Relaxed structures: F-43m AlSb(110) on F-43m ScNiSb(110)

1 cell of AlSb(110) on 1 of ScNiSb(110), with [1-10] along [1-10]; the film is strained by −1.6% and −1.6% in the plane and +1.2% along its normal. The learned potential PET-MAD placed the film on the substrate, for up to three pairs of terminations. DFT then relaxed up to 6 Å on each side of the interface, with the rest of the substrate held and the rest of the film rigid, and the same atoms of each slab alone.

The interface (11 Al, 11 Ni, 22 Sb and 11 Sc atoms), relaxed in r2SCAN+rVV10:
55
Lattice="4.2891 0 0 0 6.0657 0 0 0 60.48" pbc="T T F"
Sb 0 3.015 7.228
Sc 0.001 6.031 7.431
Ni 2.144 4.454 7.531
Sb 2.144 0.01 9.51
Ni 0 1.508 9.525
Sc 2.147 3.027 9.481
Sc 0.002 0.001 11.646
Sb 4.288 3.034 11.644
Ni 2.144 4.547 11.646
Sb 2.145 0 13.772
Ni 0 1.516 13.772
Sc 2.145 3.033 13.772
Sc 0 0 15.916
Sb 0 3.033 15.916
Ni 2.145 4.549 15.916
Sb 2.145 0 18.061
Ni 0 1.516 18.061
Sc 2.145 3.033 18.061
Sc 0 0 20.205
Sb 0 3.033 20.205
Ni 2.145 4.549 20.205
Sb 2.145 0 22.35
Ni 0 1.516 22.35
Sc 2.145 3.033 22.35
Sb 0 3.031 24.488
Ni 2.144 4.548 24.486
Sc 4.289 6.06 24.478
Sb 2.144 0.003 26.602
Ni 4.288 1.504 26.622
Sc 2.144 3.032 26.639
Ni 2.143 4.576 28.711
Sc 4.288 6.039 28.701
Sb 4.288 3.063 28.766
Sb 2.143 6.003 30.879
Al 4.287 1.65 31.063
Sb 4.286 3.104 33.239
Al 2.141 4.645 33.152
Sb 2.14 0.037 35.381
Al 4.285 1.575 35.409
Sb 4.284 3.078 37.593
Al 2.142 4.622 37.594
Sb 2.139 0.045 39.799
Al 4.286 1.59 39.799
Sb 4.284 3.078 42.004
Al 2.142 4.622 42.005
Sb 2.139 0.045 44.21
Al 4.286 1.59 44.21
Sb 4.284 3.078 46.415
Al 2.142 4.622 46.416
Sb 2.143 0.015 48.646
Al 4.287 1.565 48.591
Sb 4.287 3.091 50.769
Al 2.144 4.653 50.928
Al 4.283 1.091 52.47
Sb 2.138 5.896 53.296

The strained slab of F-43m AlSb(110) alone (11 Al and 11 Sb atoms), relaxed in r2SCAN+rVV10:
22
Lattice="4.2891 0 0 0 6.0657 0 0 0 35.84" pbc="T T F"
Sb 2.136 5.884 6.614
Al 4.281 1.094 7.434
Al 2.137 4.649 8.995
Sb 4.282 3.09 9.143
Sb 2.136 0.012 11.275
Al 4.281 1.566 11.331
Sb 4.279 3.071 13.508
Al 2.137 4.615 13.508
Sb 2.135 0.038 15.713
Al 4.282 1.582 15.714
Sb 4.279 3.071 17.919
Al 2.137 4.615 17.919
Sb 2.135 0.038 20.124
Al 4.282 1.582 20.125
Sb 4.279 3.071 22.33
Al 2.137 4.615 22.33
Al 4.283 1.558 24.505
Sb 2.138 0.007 24.56
Sb 4.283 3.083 26.683
Al 2.14 4.645 26.842
Al 4.278 1.083 28.384
Sb 2.133 5.889 29.211
